Relaxed surfaces of NaCu3Mn4O12 (Im-3)

Miller indices refer to the conventional cell with roughly a = 7.2 Å. A slab's termination, or an adsorbate's site, needn't be the most stable one. Unless it was free, the lattice is the bulk crystal's, which may come from another functional.

A (100) slab (9 Cu, 12 Mn, 3 Na and 36 O atoms, net moment 36.2 μB), relaxed in r2SCAN with the first 29 atoms held:
60
Lattice="7.1371 0 0 0 7.1371 0 0 0 25.5256" pbc="T T F"
Cu 0 3.569 6.935
O 1.777 3.569 7.066
O 5.361 3.569 7.076
O 7.135 1.742 7.173
O 7.135 5.395 7.173
Mn 1.839 1.801 7.885
Mn 5.304 1.805 7.902
Mn 1.839 5.336 7.885
Mn 5.304 5.332 7.902
O 2.1 0 8.259
O 5.04 0 8.262
O 3.572 2.177 8.364
O 3.572 4.96 8.364
Na 0 0 9.729
Cu 3.569 0 9.729
O 1.295 2.196 9.729
O 5.842 2.196 9.729
Cu 0 3.569 9.729
Cu 3.569 3.569 9.729
O 1.295 4.941 9.729
O 5.842 4.941 9.729
O 2.196 0 11.023
O 4.941 0 11.023
O 3.569 2.274 11.101
O 3.569 4.863 11.101
Mn 1.784 1.784 11.513
Mn 5.353 1.784 11.513
Mn 1.784 5.353 11.513
Mn 5.353 5.353 11.513
O 0.005 1.29 11.925
O 0.005 5.847 11.925
O 1.351 3.569 12.038
O 5.794 3.569 12.029
Cu 3.618 0 13.307
Cu 7.111 0 13.28
O 2.328 1.317 13.315
O 4.875 1.332 13.308
Cu 0 3.569 13.322
O 2.328 5.82 13.315
O 4.875 5.805 13.308
Na 3.619 3.569 13.358
O 1.374 3.569 14.549
O 0.024 1.31 14.603
O 5.771 3.569 14.573
O 0.024 5.827 14.603
Mn 1.789 1.669 15.08
Mn 1.789 5.468 15.08
Mn 5.424 1.747 15.213
Mn 5.424 5.39 15.213
O 3.58 2.23 15.54
O 3.58 4.907 15.54
O 2.049 0 15.719
O 5.087 0 15.699
Cu 2.787 3.569 16.493
O 6.007 2.205 16.841
Cu 0.066 3.569 16.832
O 6.007 4.932 16.841
O 1.459 2.318 16.882
O 1.459 4.819 16.882
Na 7.105 0 17.092

A (100) slab (9 Cu, 12 Mn, 3 Na and 36 O atoms, net moment 36.5 μB), relaxed in r2SCAN with the first 35 atoms held:
60
Lattice="7.1371 0 0 0 7.1371 0 0 0 25.5256" pbc="T T F"
Na 7.078 0 5.962
O 1.442 2.318 6.148
O 1.442 4.819 6.148
O 5.982 2.207 6.199
Cu 0.043 3.569 6.2
O 5.982 4.93 6.199
Cu 2.773 3.569 6.535
O 2.045 0 7.336
O 5.06 0 7.356
O 3.561 2.235 7.497
O 3.561 4.902 7.497
Mn 5.401 1.753 7.832
Mn 5.401 5.384 7.832
Mn 1.768 1.681 7.947
Mn 1.768 5.456 7.947
O 0.007 1.306 8.413
O 0.007 5.831 8.413
O 1.353 3.569 8.483
O 5.768 3.569 8.471
Cu 0 0 9.729
Cu 3.569 0 9.729
O 2.274 1.373 9.729
O 4.863 1.373 9.729
Cu 0 3.569 9.729
Na 3.569 3.569 9.729
O 2.274 5.764 9.729
O 4.863 5.764 9.729
O 1.373 3.569 11.023
O 5.764 3.569 11.023
O 0 1.295 11.101
O 0 5.842 11.101
Mn 1.784 1.784 11.513
Mn 5.353 1.784 11.513
Mn 1.784 5.353 11.513
Mn 5.353 5.353 11.513
O 3.572 2.265 11.919
O 3.572 4.872 11.919
O 2.172 0 12.076
O 4.983 0 12.1
Cu 0.019 3.569 13.221
Na 0.02 0 13.277
O 1.283 2.232 13.279
O 5.891 2.228 13.304
Cu 3.563 3.569 13.319
O 1.283 4.905 13.279
O 5.891 4.909 13.304
Cu 3.567 0 13.446
O 3.586 2.167 14.662
O 3.586 4.97 14.662
O 2.09 0 14.828
O 5.05 0 14.847
Mn 5.327 1.818 15.127
Mn 5.327 5.319 15.127
Mn 1.842 1.81 15.173
Mn 1.842 5.327 15.173
O 0.004 1.747 15.872
O 0.004 5.39 15.872
O 1.788 3.569 15.988
O 5.368 3.569 15.959
Cu 0.009 3.569 16.112

A (100) slab with O added as an adsorbate (9 Cu, 12 Mn, 3 Na and 37 O atoms, net moment 34.1 μB), relaxed in r2SCAN with the first 35 atoms held:
61
Lattice="7.1371 0 0 0 7.1371 0 0 0 25.5256" pbc="T T F"
Na 7.078 0 5.962
O 1.442 2.318 6.148
O 1.442 4.819 6.148
O 5.982 2.207 6.199
Cu 0.043 3.569 6.2
O 5.982 4.93 6.199
Cu 2.773 3.569 6.535
O 2.045 0 7.336
O 5.06 0 7.356
O 3.561 2.235 7.497
O 3.561 4.902 7.497
Mn 5.401 1.753 7.832
Mn 5.401 5.384 7.832
Mn 1.768 1.681 7.947
Mn 1.768 5.456 7.947
O 0.007 1.306 8.413
O 0.007 5.831 8.413
O 1.353 3.569 8.483
O 5.768 3.569 8.471
Cu 0 0 9.729
Cu 3.569 0 9.729
O 2.274 1.373 9.729
O 4.863 1.373 9.729
Cu 0 3.569 9.729
Na 3.569 3.569 9.729
O 2.274 5.764 9.729
O 4.863 5.764 9.729
O 1.373 3.569 11.023
O 5.764 3.569 11.023
O 0 1.295 11.101
O 0 5.842 11.101
Mn 1.784 1.784 11.513
Mn 5.353 1.784 11.513
Mn 1.784 5.353 11.513
Mn 5.353 5.353 11.513
O 3.569 2.252 11.916
O 3.582 4.863 11.907
O 2.186 7.132 12.033
O 4.996 7.126 12.103
Cu 0.041 3.564 13.238
O 1.287 2.229 13.268
O 5.894 2.236 13.281
Cu 3.53 3.544 13.306
O 1.325 4.893 13.319
Na 0.034 7.13 13.26
O 5.907 4.918 13.352
Cu 3.558 7.134 13.403
O 3.597 4.965 14.608
O 3.577 2.12 14.65
O 2.008 7.116 14.663
O 5.029 7.086 14.839
Mn 5.344 5.309 15.046
Mn 1.838 1.778 15.156
Mn 5.321 1.797 15.154
Mn 1.942 5.388 15.305
O 7.115 5.384 15.8
O 7.136 1.739 15.863
O 1.773 3.542 15.9
O 5.36 3.588 15.907
Cu 0.003 3.568 16.059
O 2.446 5.853 16.827

A (100) slab (9 Cu, 12 Mn, 3 Na and 36 O atoms, net moment 36.1 μB), relaxed in r2SCAN with the first 35 atoms held:
60
Lattice="7.1371 0 0 0 7.1371 0 0 0 25.5256" pbc="T T F"
Na 7.078 0 5.962
O 1.442 2.318 6.148
O 1.442 4.819 6.148
O 5.982 2.207 6.199
Cu 0.043 3.569 6.2
O 5.982 4.93 6.199
Cu 2.773 3.569 6.535
O 2.045 0 7.336
O 5.06 0 7.356
O 3.561 2.235 7.497
O 3.561 4.902 7.497
Mn 5.401 1.753 7.832
Mn 5.401 5.384 7.832
Mn 1.768 1.681 7.947
Mn 1.768 5.456 7.947
O 0.007 1.306 8.413
O 0.007 5.831 8.413
O 1.353 3.569 8.483
O 5.768 3.569 8.471
Cu 0 0 9.729
Cu 3.569 0 9.729
O 2.274 1.373 9.729
O 4.863 1.373 9.729
Cu 0 3.569 9.729
Na 3.569 3.569 9.729
O 2.274 5.764 9.729
O 4.863 5.764 9.729
O 1.373 3.569 11.023
O 5.764 3.569 11.023
O 0 1.295 11.101
O 0 5.842 11.101
Mn 1.784 1.784 11.513
Mn 5.353 1.784 11.513
Mn 1.784 5.353 11.513
Mn 5.353 5.353 11.513
O 3.57 2.255 11.919
O 3.585 4.868 11.926
O 2.173 7.134 12.074
O 4.99 7.128 12.112
Cu 0.033 3.547 13.226
Na 0.039 0.018 13.266
O 1.291 2.221 13.28
O 5.892 2.223 13.287
Cu 3.559 3.545 13.32
O 1.304 4.886 13.274
Cu 3.562 0.005 13.444
O 5.913 4.914 13.351
O 3.592 2.137 14.67
O 3.613 4.941 14.663
O 2.093 7.126 14.825
O 5.048 7.086 14.868
Mn 5.348 5.302 15.05
Mn 1.851 1.803 15.196
Mn 5.334 1.802 15.168
Mn 1.858 5.328 15.18
O 0.002 5.391 15.843
O 0.013 1.747 15.9
O 5.379 3.589 15.933
O 1.798 3.568 16
Cu 0.018 3.572 16.108

A (100) slab with O2H added as an adsorbate (9 Cu, 1 H, 12 Mn, 3 Na and 38 O atoms, net moment 35 μB), relaxed in r2SCAN with the first 35 atoms held:
63
Lattice="7.1371 0 0 0 7.1371 0 0 0 25.5256" pbc="T T F"
Na 7.078 0 5.962
O 1.442 2.318 6.148
O 1.442 4.819 6.148
O 5.982 2.207 6.199
Cu 0.043 3.569 6.2
O 5.982 4.93 6.199
Cu 2.773 3.569 6.535
O 2.045 0 7.336
O 5.06 0 7.356
O 3.561 2.235 7.497
O 3.561 4.902 7.497
Mn 5.401 1.753 7.832
Mn 5.401 5.384 7.832
Mn 1.768 1.681 7.947
Mn 1.768 5.456 7.947
O 0.007 1.306 8.413
O 0.007 5.831 8.413
O 1.353 3.569 8.483
O 5.768 3.569 8.471
Cu 0 0 9.729
Cu 3.569 0 9.729
O 2.274 1.373 9.729
O 4.863 1.373 9.729
Cu 0 3.569 9.729
Na 3.569 3.569 9.729
O 2.274 5.764 9.729
O 4.863 5.764 9.729
O 1.373 3.569 11.023
O 5.764 3.569 11.023
O 0 1.295 11.101
O 0 5.842 11.101
Mn 1.784 1.784 11.513
Mn 5.353 1.784 11.513
Mn 1.784 5.353 11.513
Mn 5.353 5.353 11.513
O 3.57 2.234 11.914
O 3.574 4.845 11.883
O 2.182 7.126 12.024
O 4.99 7.122 12.081
O 1.286 2.242 13.264
O 5.887 2.234 13.278
Cu 3.56 3.526 13.282
Cu 0.021 3.567 13.258
O 1.301 4.904 13.343
Na 0.009 7.132 13.266
Cu 3.56 0.007 13.379
O 5.88 4.917 13.394
O 3.581 4.958 14.531
O 2.002 7.124 14.634
O 3.591 2.126 14.663
O 5.047 7.089 14.774
Mn 5.28 5.326 15.122
Mn 1.851 1.777 15.159
Mn 5.333 1.779 15.163
Mn 1.924 5.377 15.191
O 0.011 5.388 15.83
O 0.021 1.738 15.873
O 1.807 3.559 15.912
O 5.384 3.555 15.928
Cu 0.032 3.571 16.063
O 2.762 5.93 16.805
O 4.107 5.482 16.951
H 4.02 4.521 17.112
